Relaxed structures from a DFT study of H on Se's site in free-standing monolayer 2H-WSe2

They can include metastable forms and reference structures, such as a clean host or a free molecule. Learned potentials proposed many of the starting structures, and made any amorphous part.

A slab (HSe71W36, charge -1), relaxed in r2SCAN+rVV10:
108
Lattice="19.7951 0 0 -9.8975 17.143 0 0 0 19" pbc="T T F"
Se -0.022 1.916 7.715
Se 16.453 1.904 7.833
Se -1.671 4.804 7.831
Se 3.318 1.909 7.86
Se 6.598 1.91 7.932
Se 9.893 1.907 7.942
Se 13.183 1.907 7.921
Se 1.646 4.702 7.913
Se 4.94 4.759 7.941
Se 11.531 4.767 7.943
Se 14.824 4.775 7.905
Se -3.308 7.631 7.921
Se 0.007 7.617 7.913
Se 3.297 7.607 7.939
Se 13.184 7.63 7.942
Se -4.953 10.479 7.941
Se -1.643 10.473 7.933
Se 1.658 10.471 7.946
Se -6.601 13.33 7.931
Se -3.286 13.322 7.928
Se 0.012 13.327 7.938
Se 3.309 13.329 7.946
Se 6.608 13.341 7.938
Se 9.896 13.34 7.939
Se -8.239 16.168 7.855
Se -4.915 16.172 7.893
Se -1.633 16.186 7.929
Se 1.656 16.188 7.934
Se 4.956 16.187 7.914
Se 8.297 16.22 7.91
Se 8.238 4.765 7.953
Se 6.591 7.618 7.964
Se 9.886 7.625 7.961
Se 4.954 10.473 7.961
Se 8.245 10.481 7.964
Se 11.54 10.482 7.952
W -1.648 2.864 9.421
W 16.51 0.049 9.539
W 0.159 0.14 9.486
W 1.598 2.646 9.493
W -0.038 5.681 9.539
W -6.586 17.134 9.526
W 13.211 0.003 9.587
W 4.92 2.839 9.586
W 8.24 2.854 9.608
W 11.548 2.857 9.601
W 14.858 2.863 9.556
W 3.278 5.69 9.585
W 6.584 5.704 9.618
W 9.889 5.714 9.618
W 13.192 5.718 9.595
W 16.497 5.703 9.556
W -4.949 8.571 9.6
W -1.645 8.56 9.586
W 1.647 8.554 9.599
W 4.933 8.561 9.622
W 8.24 8.575 9.628
W 11.543 8.578 9.618
W -6.599 11.437 9.607
W -3.293 11.424 9.599
W 0.004 11.422 9.603
W 3.302 11.428 9.615
W 6.599 11.447 9.622
W 9.899 11.444 9.617
W -8.246 14.318 9.584
W -4.941 14.284 9.581
W -1.642 14.282 9.595
W 1.658 14.287 9.604
W 4.963 14.298 9.599
W 8.259 14.315 9.583
W -3.294 17.137 9.582
W 0.008 17.141 9.6
H -0.327 2.11 10.417
Se 3.223 1.846 11.234
Se 13.228 1.91 11.245
Se 16.579 1.937 11.186
Se 1.583 4.599 11.16
Se -1.637 4.679 11.188
Se 14.861 4.754 11.234
Se -3.289 7.591 11.244
Se -0.006 7.564 11.237
Se -4.958 16.196 11.228
Se 4.996 16.225 11.237
Se -8.236 16.283 11.233
Se 8.359 16.327 11.159
Se 6.571 1.893 11.254
Se 9.899 1.901 11.267
Se 4.909 4.737 11.261
Se 8.236 4.752 11.28
Se 11.553 4.759 11.269
Se 3.271 7.58 11.273
Se 6.584 7.611 11.285
Se 9.895 7.62 11.285
Se 13.202 7.616 11.269
Se -4.944 10.477 11.266
Se -1.646 10.458 11.261
Se 1.647 10.461 11.269
Se 4.947 10.477 11.282
Se 8.248 10.492 11.285
Se 11.55 10.49 11.279
Se -3.298 13.334 11.256
Se 0.005 13.331 11.264
Se 3.312 13.345 11.269
Se -6.602 13.362 11.253
Se 6.619 13.377 11.272
Se 9.9 13.379 11.26
Se -1.649 16.19 11.256
Se 1.668 16.197 11.261

A slab (HSe71W36, charge -1, net moment 2 μB), relaxed in r2SCAN+rVV10:
108
Lattice="19.7951 0 0 -9.8975 17.143 0 0 0 19" pbc="T T F"
Se 0.001 1.904 7.721
Se 3.314 1.906 7.855
Se 6.6 1.907 7.928
Se 9.898 1.907 7.944
Se 13.195 1.907 7.927
Se 16.483 1.906 7.854
Se -1.658 4.774 7.854
Se 1.658 4.772 7.856
Se 4.953 4.764 7.922
Se 8.249 4.762 7.947
Se 11.546 4.763 7.947
Se 14.843 4.764 7.921
Se -3.302 7.62 7.927
Se 0.001 7.628 7.909
Se 3.302 7.619 7.927
Se 6.6 7.62 7.947
Se 13.196 7.62 7.946
Se -4.95 10.475 7.944
Se -1.651 10.479 7.934
Se 1.652 10.479 7.934
Se 4.951 10.475 7.944
Se 8.248 10.475 7.947
Se 11.547 10.475 7.947
Se -6.599 13.331 7.927
Se -3.297 13.33 7.934
Se 0 13.333 7.938
Se 3.298 13.33 7.934
Se 6.6 13.331 7.927
Se 9.898 13.329 7.922
Se -8.242 16.179 7.856
Se -4.94 16.186 7.909
Se -1.646 16.19 7.934
Se 1.646 16.19 7.934
Se 4.942 16.186 7.909
Se 8.243 16.177 7.855
Se 9.898 7.619 7.954
W 3.279 0.014 9.534
W 16.519 0.012 9.534
W -0.002 0.064 9.456
W -1.593 2.827 9.454
W 1.595 2.823 9.456
W -0.001 5.689 9.534
W 6.592 0 9.587
W 9.898 -0.001 9.603
W 13.204 0 9.587
W 4.924 2.852 9.571
W 8.241 2.854 9.606
W 11.555 2.854 9.605
W 14.872 2.851 9.569
W -3.281 5.696 9.569
W 3.282 5.695 9.57
W 6.592 5.71 9.604
W 9.898 5.712 9.615
W 13.204 5.71 9.603
W -4.943 8.567 9.605
W -1.646 8.566 9.587
W 1.647 8.565 9.587
W 4.943 8.566 9.606
W 8.247 8.573 9.615
W 11.549 8.572 9.615
W -6.599 11.437 9.605
W -3.298 11.429 9.603
W 0 11.426 9.6
W 3.299 11.429 9.603
W 6.6 11.436 9.606
W 9.898 11.437 9.604
W -8.255 14.311 9.57
W -4.952 14.291 9.587
W -1.651 14.287 9.6
W 1.652 14.287 9.6
W 4.953 14.291 9.587
W 8.256 14.31 9.57
H 0.021 1.894 10.341
Se 3.197 1.909 11.193
Se 16.601 1.909 11.191
Se -1.602 4.671 11.192
Se 1.601 4.67 11.191
Se 4.919 4.745 11.246
Se 14.877 4.744 11.244
Se 0 7.576 11.229
Se 9.898 13.368 11.246
Se -4.985 16.212 11.23
Se 4.986 16.212 11.229
Se -8.303 16.279 11.191
Se 8.302 16.277 11.193
Se 6.564 1.903 11.252
Se 9.898 1.903 11.268
Se 13.232 1.903 11.251
Se 8.238 4.756 11.273
Se 11.558 4.756 11.272
Se -3.28 7.59 11.251
Se 3.28 7.59 11.252
Se 6.589 7.613 11.273
Se 9.898 7.619 11.279
Se 13.207 7.613 11.272
Se -4.947 10.477 11.268
Se -1.647 10.465 11.261
Se 1.648 10.465 11.261
Se 4.947 10.477 11.268
Se 8.248 10.488 11.273
Se 11.547 10.488 11.272
Se -3.307 13.34 11.262
Se 0.001 13.333 11.264
Se 3.308 13.341 11.262
Se -6.614 13.364 11.252
Se 6.614 13.364 11.252
Se -1.66 16.194 11.262
Se 1.661 16.194 11.261

A slab (HSe71W36, charge -1), relaxed in HSE06:
108
Lattice="19.7233 0 0 -9.8616 17.0809 0 0 0 19" pbc="T T F"
Se -0.02 1.908 7.722
Se 16.391 1.896 7.836
Se -1.666 4.788 7.833
Se 3.307 1.902 7.858
Se 6.574 1.904 7.932
Se 9.857 1.901 7.941
Se 13.135 1.901 7.922
Se 1.64 4.684 7.916
Se 4.922 4.743 7.941
Se 11.489 4.75 7.943
Se 14.769 4.758 7.906
Se -3.297 7.603 7.921
Se 0.006 7.589 7.914
Se 3.285 7.579 7.939
Se 13.135 7.602 7.942
Se -4.936 10.441 7.94
Se -1.637 10.435 7.932
Se 1.653 10.433 7.945
Se -6.579 13.281 7.931
Se -3.274 13.273 7.927
Se 0.012 13.279 7.937
Se 3.298 13.281 7.946
Se 6.584 13.293 7.94
Se 9.859 13.291 7.94
Se -8.21 16.109 7.856
Se -4.895 16.111 7.89
Se -1.627 16.127 7.927
Se 1.651 16.129 7.933
Se 4.938 16.129 7.915
Se 8.268 16.163 7.914
Se 8.208 4.748 7.952
Se 6.568 7.591 7.964
Se 9.85 7.598 7.96
Se 4.936 10.435 7.961
Se 8.215 10.443 7.964
Se 11.497 10.444 7.952
W -1.646 2.854 9.42
W 16.449 0.049 9.538
W 0.158 0.135 9.486
W 1.599 2.64 9.49
W -0.039 5.661 9.537
W -6.56 17.071 9.521
W 13.162 0.003 9.583
W 4.902 2.83 9.582
W 8.21 2.844 9.604
W 11.505 2.848 9.597
W 14.802 2.853 9.554
W 3.267 5.669 9.583
W 6.561 5.683 9.614
W 9.853 5.694 9.614
W 13.143 5.697 9.592
W 16.435 5.683 9.554
W -4.932 8.541 9.596
W -1.639 8.529 9.582
W 1.64 8.523 9.596
W 4.916 8.53 9.618
W 8.211 8.544 9.624
W 11.5 8.547 9.614
W -6.576 11.395 9.603
W -3.282 11.382 9.594
W 0.003 11.381 9.599
W 3.29 11.386 9.611
W 6.576 11.404 9.618
W 9.864 11.403 9.614
W -4.923 14.232 9.576
W -1.636 14.23 9.59
W 1.652 14.235 9.599
W 4.945 14.246 9.597
W -8.217 14.265 9.581
W 8.23 14.262 9.583
W -3.282 17.074 9.577
W 0.007 17.079 9.595
H -0.331 2.107 10.42
Se 3.213 1.836 11.227
Se 6.547 1.885 11.246
Se 13.178 1.904 11.238
Se 16.517 1.932 11.181
Se 1.58 4.585 11.155
Se -1.633 4.664 11.183
Se 14.806 4.737 11.227
Se -0.007 7.537 11.231
Se -3.278 7.565 11.237
Se -6.577 13.314 11.245
Se -3.286 13.286 11.247
Se -4.939 16.136 11.219
Se -1.644 16.131 11.248
Se -8.202 16.224 11.226
Se 4.976 16.166 11.231
Se 8.327 16.265 11.155
Se 9.863 1.894 11.259
Se 4.892 4.72 11.255
Se 8.207 4.735 11.273
Se 11.51 4.742 11.262
Se 3.26 7.553 11.265
Se 6.561 7.583 11.278
Se 9.859 7.593 11.278
Se 13.154 7.589 11.262
Se -4.927 10.439 11.258
Se -1.641 10.421 11.253
Se 1.64 10.423 11.261
Se 4.929 10.439 11.275
Se 8.219 10.454 11.278
Se 11.508 10.452 11.272
Se 0.004 13.283 11.256
Se 3.3 13.296 11.262
Se 6.595 13.327 11.265
Se 9.865 13.329 11.254
Se 1.661 16.139 11.253

A slab (HSe71W36, charge -1, net moment 2 μB), relaxed in HSE06:
108
Lattice="19.7233 0 0 -9.8616 17.0809 0 0 0 19" pbc="T T F"
Se 0 1.898 7.727
Se 3.302 1.898 7.859
Se 6.576 1.9 7.93
Se 9.861 1.9 7.946
Se 13.146 1.9 7.928
Se 16.421 1.898 7.856
Se 4.935 4.747 7.925
Se 8.219 4.745 7.949
Se 11.504 4.745 7.948
Se 14.789 4.747 7.923
Se -1.651 4.759 7.856
Se 1.652 4.758 7.858
Se -3.29 7.592 7.929
Se 0 7.601 7.912
Se 3.291 7.592 7.93
Se 6.576 7.592 7.949
Se 13.147 7.592 7.948
Se -4.933 10.437 7.946
Se -1.645 10.442 7.936
Se 1.645 10.442 7.936
Se 4.933 10.437 7.946
Se 8.218 10.436 7.948
Se 11.505 10.437 7.949
Se -6.575 13.282 7.93
Se -3.285 13.282 7.936
Se 0 13.285 7.94
Se 3.285 13.282 7.936
Se 6.576 13.282 7.929
Se 9.862 13.28 7.924
Se -8.21 16.119 7.859
Se -4.922 16.127 7.913
Se -1.641 16.131 7.937
Se 1.64 16.131 7.936
Se 4.923 16.127 7.911
Se 8.211 16.118 7.858
Se 9.862 7.591 7.955
W 3.268 0.012 9.536
W 16.456 0.01 9.534
W -0.002 0.058 9.454
W -1.594 2.819 9.452
W 1.593 2.818 9.455
W 0 5.671 9.534
W 6.568 0 9.587
W 9.861 -0.001 9.601
W 13.155 0 9.585
W 4.907 2.842 9.57
W 8.211 2.844 9.604
W 11.512 2.844 9.603
W 14.816 2.841 9.567
W -3.271 5.676 9.568
W 3.271 5.676 9.569
W 6.568 5.69 9.602
W 9.862 5.691 9.613
W 13.156 5.69 9.601
W -4.925 8.535 9.603
W -1.641 8.535 9.585
W 1.641 8.535 9.586
W 4.925 8.536 9.604
W 8.216 8.541 9.613
W 11.507 8.541 9.613
W -6.576 11.394 9.604
W -3.286 11.387 9.601
W 0 11.385 9.598
W 3.287 11.388 9.601
W 6.576 11.394 9.603
W 9.862 11.394 9.602
W -4.934 14.239 9.587
W -1.645 14.235 9.599
W 1.645 14.235 9.598
W 4.934 14.239 9.585
W -8.225 14.257 9.57
W 8.226 14.257 9.569
H 0.015 1.893 10.335
Se 3.187 1.903 11.189
Se 6.541 1.897 11.247
Se 13.183 1.897 11.246
Se 16.536 1.902 11.186
Se -1.597 4.656 11.188
Se 1.597 4.657 11.188
Se 4.902 4.728 11.241
Se 14.822 4.727 11.239
Se -3.269 7.562 11.246
Se 0 7.55 11.225
Se 3.269 7.563 11.247
Se -6.59 13.314 11.247
Se 6.59 13.315 11.246
Se 9.862 13.318 11.241
Se -8.272 16.217 11.188
Se -4.966 16.152 11.227
Se 4.967 16.153 11.225
Se 8.271 16.216 11.189
Se 9.862 1.896 11.262
Se 8.209 4.739 11.267
Se 11.515 4.739 11.266
Se 6.565 7.586 11.267
Se 9.862 7.591 11.273
Se 13.159 7.585 11.266
Se -4.929 10.439 11.262
Se -1.642 10.427 11.256
Se 1.642 10.427 11.256
Se 4.929 10.439 11.262
Se 8.218 10.449 11.267
Se 11.505 10.449 11.267
Se -3.296 13.292 11.256
Se 0 13.285 11.259
Se 3.296 13.292 11.256
Se -1.654 16.136 11.256
Se 1.654 16.136 11.256

A slab (HSe71W36, charge -1), relaxed in HSE06:
108
Lattice="19.7233 0 0 -9.8616 17.0809 0 0 0 19" pbc="T T F"
Se 0.002 1.877 7.721
Se -8.195 16.095 7.836
Se 8.191 16.092 7.833
Se 3.236 1.926 7.912
Se 6.563 1.904 7.939
Se 13.162 1.903 7.94
Se 16.492 1.925 7.916
Se 4.928 4.741 7.939
Se 14.799 4.74 7.942
Se -1.657 4.761 7.858
Se 1.66 4.766 7.853
Se -3.292 7.589 7.933
Se 0 7.634 7.891
Se 3.293 7.592 7.93
Se -4.931 10.434 7.943
Se 4.931 10.435 7.94
Se 8.216 10.423 7.943
Se 11.509 10.423 7.945
Se -1.649 10.457 7.929
Se 1.647 10.458 7.927
Se -6.57 13.273 7.924
Se -3.289 13.294 7.936
Se -0.002 13.301 7.939
Se 3.286 13.294 7.933
Se 6.569 13.272 7.921
Se 9.862 13.259 7.907
Se -4.933 16.141 7.917
Se -1.646 16.144 7.947
Se 1.643 16.144 7.946
Se 4.929 16.14 7.914
Se 9.862 1.906 7.961
Se 8.216 4.741 7.963
Se 11.511 4.741 7.964
Se 6.575 7.584 7.951
Se 9.863 7.58 7.961
Se 13.152 7.583 7.954
W 9.855 17.077 9.42
W -1.439 2.913 9.49
W 1.449 2.919 9.483
W 0.002 5.712 9.52
W -6.624 17.07 9.539
W 6.622 17.064 9.537
W 6.556 0.009 9.597
W 9.861 0.004 9.612
W 13.165 0.007 9.596
W 4.901 2.845 9.581
W 8.203 2.841 9.618
W 11.522 2.841 9.618
W 14.825 2.843 9.583
W -3.256 5.678 9.584
W 3.26 5.681 9.58
W 6.561 5.69 9.613
W 9.863 5.687 9.624
W 13.165 5.688 9.616
W -4.924 8.536 9.606
W -1.641 8.55 9.578
W 4.926 8.537 9.602
W 8.215 8.535 9.614
W 11.51 8.534 9.616
W 1.642 8.55 9.576
W -6.575 11.389 9.599
W -3.29 11.396 9.597
W -0.001 11.398 9.592
W 3.289 11.396 9.595
W 6.575 11.388 9.597
W 9.862 11.382 9.593
W -4.94 14.246 9.585
W -1.649 14.242 9.601
W 1.647 14.242 9.6
W 4.938 14.244 9.583
W 8.227 14.24 9.554
W 11.494 14.241 9.556
H -0.015 1.504 10.422
Se 3.117 1.929 11.154
Se 16.608 1.923 11.154
Se -1.551 4.713 11.228
Se 1.557 4.715 11.225
Se -3.262 7.575 11.247
Se 0.002 7.583 11.219
Se 3.265 7.577 11.245
Se -1.642 10.44 11.249
Se 1.643 10.44 11.248
Se -6.595 13.31 11.24
Se 6.592 13.308 11.238
Se 9.861 13.302 11.229
Se -8.289 16.187 11.181
Se -4.984 16.157 11.232
Se 4.981 16.154 11.231
Se 8.282 16.182 11.184
Se 6.528 1.897 11.265
Se 9.862 1.898 11.275
Se 13.196 1.895 11.265
Se 4.892 4.728 11.253
Se 8.205 4.739 11.277
Se 11.52 4.738 11.279
Se 14.834 4.724 11.256
Se 6.561 7.589 11.272
Se 9.862 7.59 11.278
Se 13.163 7.587 11.274
Se -4.928 10.443 11.261
Se 4.928 10.443 11.258
Se 8.217 10.445 11.263
Se 11.505 10.445 11.264
Se -3.302 13.299 11.255
Se -0.001 13.292 11.258
Se 3.3 13.298 11.253
Se -1.66 16.14 11.263
Se 1.658 16.139 11.262

A slab (HSe71W36, charge -2, net moment 1 μB), relaxed in r2SCAN+rVV10:
108
Lattice="19.7951 0 0 -9.8975 17.143 0 0 0 19" pbc="T T F"
Se -0.022 1.902 7.733
Se -1.669 4.82 7.82
Se -8.215 16.138 7.805
Se 8.257 16.174 7.838
Se 3.296 1.897 7.861
Se 6.586 1.904 7.928
Se 9.895 1.906 7.94
Se 13.2 1.907 7.919
Se 16.495 1.916 7.851
Se 1.632 4.735 7.888
Se 4.929 4.751 7.928
Se 8.236 4.756 7.944
Se 11.54 4.758 7.94
Se 14.838 4.767 7.909
Se -3.305 7.631 7.915
Se 0.004 7.638 7.895
Se 3.293 7.611 7.919
Se 6.589 7.608 7.945
Se 9.89 7.611 7.946
Se 13.191 7.617 7.933
Se -4.948 10.474 7.927
Se -1.645 10.483 7.918
Se 1.656 10.483 7.924
Se 4.949 10.469 7.936
Se 8.243 10.465 7.935
Se 11.546 10.466 7.93
Se -6.589 13.317 7.905
Se -3.285 13.326 7.915
Se 0.01 13.336 7.926
Se 3.305 13.334 7.924
Se 6.598 13.325 7.907
Se 9.898 13.316 7.901
Se -4.925 16.177 7.889
Se -1.635 16.189 7.922
Se 1.657 16.193 7.926
Se 4.959 16.194 7.901
W 0.086 0.023 9.404
W -1.594 2.93 9.447
W 16.541 0.017 9.522
W 1.559 2.74 9.495
W -0.046 5.711 9.527
W -8.244 14.299 9.544
W 8.255 14.298 9.543
W -6.62 17.115 9.511
W 13.214 0.001 9.579
W 4.903 2.835 9.574
W 8.235 2.848 9.601
W 11.556 2.851 9.598
W 14.875 2.856 9.558
W -3.285 5.707 9.558
W 3.268 5.699 9.569
W 6.577 5.698 9.602
W 9.891 5.706 9.608
W 13.199 5.71 9.592
W -4.949 8.571 9.59
W -1.642 8.576 9.574
W 1.647 8.572 9.579
W 4.933 8.562 9.599
W 8.239 8.566 9.606
W 11.546 8.568 9.601
W -6.598 11.429 9.587
W -3.293 11.429 9.586
W 0.003 11.43 9.588
W 3.302 11.433 9.593
W 6.599 11.435 9.593
W 9.898 11.427 9.586
W -4.939 14.282 9.566
W -1.645 14.285 9.586
W 1.66 14.289 9.59
W 4.962 14.293 9.575
W -3.296 17.131 9.576
W 0.007 17.138 9.595
H -0.158 2.361 10.429
Se 8.357 16.286 11.146
Se 3.186 1.858 11.207
Se 6.557 1.89 11.245
Se 13.24 1.903 11.242
Se 16.622 1.928 11.166
Se -1.624 4.725 11.214
Se 1.578 4.655 11.172
Se 4.897 4.734 11.243
Se 14.872 4.748 11.232
Se -3.285 7.605 11.236
Se -0.003 7.591 11.223
Se -1.646 10.471 11.249
Se -3.302 13.337 11.246
Se -6.607 13.358 11.231
Se 6.621 13.366 11.24
Se 9.9 13.362 11.218
Se -4.98 16.196 11.21
Se 5.009 16.218 11.215
Se -8.283 16.258 11.189
Se 9.899 1.899 11.259
Se 8.23 4.75 11.267
Se 11.555 4.754 11.262
Se 3.272 7.592 11.251
Se 6.581 7.607 11.264
Se 9.894 7.615 11.267
Se 13.204 7.613 11.259
Se -4.946 10.479 11.251
Se 1.65 10.472 11.251
Se 4.948 10.477 11.257
Se 8.247 10.484 11.258
Se 11.547 10.484 11.256
Se 0.006 13.335 11.251
Se 3.318 13.346 11.25
Se -1.652 16.188 11.253
Se 1.671 16.195 11.253

A slab (HSe71W36, charge -2, net moment 3 μB), relaxed in r2SCAN+rVV10:
108
Lattice="19.7951 0 0 -9.8975 17.143 0 0 0 19" pbc="T T F"
Se 0.001 1.904 7.719
Se 3.311 1.907 7.858
Se 6.599 1.907 7.93
Se 13.197 1.907 7.932
Se 16.484 1.907 7.86
Se -1.658 4.769 7.861
Se 1.658 4.771 7.857
Se 4.95 4.762 7.928
Se 14.843 4.763 7.928
Se -3.303 7.617 7.93
Se -0.002 7.626 7.916
Se 3.301 7.617 7.93
Se -1.651 10.477 7.94
Se 1.651 10.478 7.94
Se -6.601 13.33 7.929
Se -3.298 13.331 7.94
Se -0.001 13.332 7.942
Se 3.298 13.33 7.94
Se 6.601 13.332 7.932
Se 9.897 13.33 7.928
Se -8.245 16.178 7.86
Se -4.943 16.185 7.916
Se -1.647 16.189 7.94
Se 1.647 16.19 7.94
Se 4.941 16.186 7.914
Se 8.244 16.178 7.858
Se 9.896 1.907 7.951
Se 8.249 4.761 7.953
Se 11.545 4.762 7.954
Se 6.599 7.619 7.952
Se 9.897 7.618 7.958
Se 13.196 7.619 7.955
Se -4.952 10.474 7.95
Se 4.951 10.473 7.952
Se 8.248 10.473 7.953
Se 11.548 10.475 7.954
W 3.273 0.016 9.536
W 16.52 0.012 9.536
W -0.003 0.07 9.457
W -1.588 2.818 9.457
W 1.59 2.823 9.456
W 0.002 5.684 9.536
W 6.591 0.004 9.59
W 13.205 0.002 9.59
W 4.923 2.847 9.572
W 14.873 2.849 9.573
W 8.235 2.853 9.608
W 11.558 2.851 9.609
W -3.281 5.696 9.573
W 3.278 5.695 9.572
W 6.59 5.709 9.607
W 9.896 5.714 9.618
W 13.205 5.708 9.607
W -4.938 8.565 9.609
W -1.652 8.562 9.59
W 1.648 8.562 9.59
W 4.94 8.561 9.608
W 8.247 8.57 9.618
W 11.545 8.57 9.618
W -6.599 11.441 9.609
W -3.299 11.428 9.606
W 0 11.428 9.603
W 3.297 11.428 9.605
W 6.601 11.44 9.608
W 9.896 11.437 9.607
W -8.253 14.31 9.573
W -4.958 14.287 9.59
W -1.65 14.285 9.603
W 1.649 14.285 9.603
W 4.955 14.292 9.59
W 8.255 14.313 9.573
W -0.001 17.141 9.606
H 0.007 1.908 10.339
Se 3.193 1.909 11.193
Se 16.602 1.907 11.193
Se -1.6 4.666 11.191
Se 1.601 4.668 11.194
Se 4.916 4.742 11.243
Se 14.877 4.743 11.246
Se -0.001 7.573 11.228
Se 9.897 13.369 11.245
Se -4.989 16.212 11.227
Se 4.987 16.212 11.23
Se -8.306 16.28 11.191
Se 8.304 16.279 11.194
Se 6.561 1.903 11.254
Se 9.896 1.903 11.267
Se 13.233 1.902 11.254
Se 8.237 4.755 11.272
Se 11.556 4.755 11.272
Se -3.28 7.588 11.255
Se 3.279 7.587 11.254
Se 6.588 7.612 11.273
Se 9.896 7.618 11.281
Se 13.208 7.612 11.271
Se -4.948 10.477 11.268
Se -1.647 10.463 11.261
Se 1.647 10.463 11.261
Se 4.947 10.475 11.266
Se 8.248 10.486 11.272
Se 11.547 10.488 11.271
Se -3.309 13.341 11.261
Se -0.001 13.332 11.265
Se 3.309 13.34 11.26
Se -6.616 13.364 11.256
Se 6.615 13.366 11.253
Se -1.661 16.194 11.261
Se 1.661 16.195 11.26

A slab (HSe71W36, charge +1), relaxed in HSE06:
108
Lattice="19.7233 0 0 -9.8616 17.0809 0 0 0 19" pbc="T T F"
Se 0 1.902 7.736
Se 3.279 1.925 7.864
Se 6.572 1.909 7.92
Se 9.862 1.907 7.932
Se 13.152 1.909 7.92
Se 16.445 1.925 7.865
Se -1.659 4.73 7.865
Se 1.66 4.73 7.865
Se 4.935 4.751 7.918
Se 8.22 4.751 7.935
Se 11.504 4.751 7.935
Se 14.788 4.751 7.918
Se -3.292 7.589 7.92
Se 0 7.591 7.906
Se 3.293 7.589 7.92
Se 6.578 7.595 7.935
Se 9.862 7.595 7.94
Se 13.146 7.595 7.935
Se -4.935 10.439 7.932
Se -1.646 10.44 7.922
Se 1.646 10.44 7.922
Se 4.936 10.44 7.932
Se 8.22 10.44 7.935
Se 11.504 10.44 7.935
Se -6.582 13.288 7.92
Se -3.29 13.288 7.921
Se 0 13.289 7.924
Se 3.291 13.288 7.922
Se 6.583 13.288 7.92
Se 9.862 13.284 7.918
Se -8.243 16.132 7.865
Se -4.934 16.138 7.906
Se -1.644 16.139 7.921
Se 1.644 16.139 7.922
Se 4.935 16.138 7.906
Se 8.243 16.132 7.865
W 3.245 0.029 9.531
W 16.479 0.029 9.532
W 0 0.089 9.476
W -1.571 2.809 9.476
W 1.571 2.809 9.476
W 0 5.648 9.532
W 6.563 0.01 9.575
W 9.862 0.005 9.586
W 13.161 0.01 9.576
W 4.905 2.85 9.571
W 8.21 2.852 9.592
W 11.513 2.852 9.592
W 14.819 2.85 9.571
W -3.273 5.675 9.571
W 3.274 5.675 9.571
W 6.57 5.695 9.593
W 9.862 5.697 9.601
W 13.154 5.695 9.594
W -4.928 8.537 9.592
W -1.643 8.531 9.576
W 1.644 8.531 9.576
W 4.928 8.537 9.592
W 8.218 8.545 9.601
W 11.506 8.545 9.601
W -6.579 11.397 9.592
W -3.288 11.39 9.586
W 0 11.386 9.583
W 3.289 11.39 9.587
W 6.58 11.397 9.592
W 9.862 11.397 9.593
W -4.942 14.245 9.575
W -1.648 14.24 9.582
W 1.648 14.24 9.583
W 4.942 14.245 9.576
W -8.231 14.261 9.571
W 8.231 14.261 9.571
H 0 1.903 10.415
Se 3.195 1.905 11.19
Se 6.547 1.901 11.241
Se 13.176 1.901 11.241
Se 16.529 1.906 11.191
Se -1.6 4.666 11.191
Se 1.6 4.666 11.191
Se 4.912 4.737 11.243
Se 14.812 4.737 11.243
Se 0 7.548 11.216
Se -3.273 7.572 11.241
Se 3.273 7.572 11.241
Se -1.642 10.431 11.242
Se 1.642 10.431 11.242
Se -6.587 13.313 11.241
Se -3.296 13.297 11.242
Se 0 13.289 11.242
Se 3.297 13.297 11.242
Se 6.588 13.313 11.241
Se 9.862 13.311 11.243
Se -1.655 16.14 11.242
Se 1.655 16.14 11.242
Se -8.268 16.215 11.19
Se -4.972 16.16 11.216
Se 4.972 16.16 11.216
Se 8.268 16.215 11.191
Se 9.862 1.901 11.251
Se 8.212 4.745 11.259
Se 11.512 4.745 11.259
Se 6.568 7.592 11.259
Se 9.862 7.595 11.264
Se 13.156 7.592 11.259
Se -4.93 10.443 11.251
Se 4.93 10.443 11.251
Se 8.218 10.45 11.259
Se 11.505 10.45 11.259
